Relaxed crystal structures

KIO3 (R3m), relaxed in r2SCAN:
{"group": "R3m", "cell": {"a": 7.122, "c": 9.783}, "sites": [["K", "3a", 0, 0, 0.49], ["I", "3a", 0, 0, 0.1464], ["O", "9b", 0.1293, -0.1293, 0.2313]]}

CsIO4 (I41/amd), relaxed in r2SCAN:
{"group": "I4_1/amd", "origin": 2, "cell": {"a": 8.617, "c": 8.065}, "sites": [["Cs", "4a", 0, 0.75, 0.125], ["I", "4b", 0, 0.25, 0.375], ["O", "16h", 0, 0.0837, 0.2452]]}

RbIO4 (I41/amd), relaxed in r2SCAN:
{"group": "I4_1/amd", "origin": 2, "cell": {"a": 8.317, "c": 7.637}, "sites": [["Rb", "4a", 0, 0.75, 0.125], ["I", "4b", 0, 0.25, 0.375], ["O", "16h", 0, 0.0783, 0.2373]]}

KIO4 (I41/amd), relaxed in r2SCAN:
{"group": "I4_1/amd", "origin": 2, "cell": {"a": 8.07, "c": 7.306}, "sites": [["K", "4a", 0, 0.75, 0.125], ["I", "4b", 0, 0.25, 0.375], ["O", "16h", 0, 0.0737, 0.2303]]}

FrIO4 (I41/a), relaxed in r2SCAN:
{"group": "I4_1/a", "origin": 2, "cell": {"a": 6.316, "c": 13.754}, "sites": [["Fr", "4a", 0, 0.25, 0.125], ["I", "4b", 0, 0.25, 0.625], ["O", "16f", 0.112, 0.0479, 0.6986]]}
